Relaxed surfaces of Hf3N2 (R-3m)

Miller indices refer to the conventional cell with roughly a = 3.2 Å, c = 23.3 Å. A slab's termination, or an adsorbate's site, needn't be the most stable one. Unless it was free, the lattice is the bulk crystal's, which may come from another functional.

A (0001) slab with Hf3 beyond the crystal's formula (Hf12N6), relaxed in r2SCAN:
18
Lattice="3.2091 0 0 0 5.5583 0 0 0 28.0357" pbc="T T F"
Hf 0 0.056 7.585
Hf 1.605 2.715 7.552
N 1.605 0.906 8.859
Hf 0 1.822 10.141
Hf 1.605 4.64 10.153
N 0 0.003 11.448
N 1.605 2.775 11.459
Hf 1.605 0.92 12.721
Hf 0 3.699 12.719
Hf 0 1.859 15.315
Hf 1.605 4.639 15.316
N 0 0.004 16.577
N 1.605 2.777 16.588
Hf 1.605 0.957 17.895
Hf 0 3.698 17.883
N 0 1.873 19.176
Hf 0 0.064 20.483
Hf 1.605 2.723 20.451

A (0001) slab with Hf5 beyond the crystal's formula (Hf14N6), relaxed in r2SCAN:
20
Lattice="3.2091 0 0 0 5.5583 0 0 0 30.5451" pbc="T T F"
Hf 1.605 2.87 7.539
Hf 0 5.516 7.591
N 0 3.676 8.837
Hf 0 1.874 10.127
Hf 1.605 4.574 10.082
Hf 0 0.006 12.646
Hf 1.605 2.784 12.636
N 1.605 0.925 14.001
N 0 3.704 14.009
Hf 0 1.853 15.273
Hf 1.605 4.632 15.273
N 0 0.001 16.536
N 1.605 2.78 16.544
Hf 1.605 0.922 17.909
Hf 0 3.7 17.9
Hf 0 1.832 20.418
Hf 1.605 4.69 20.463
N 0 0.03 21.708
Hf 1.605 0.835 23.006
Hf 0 3.748 22.954
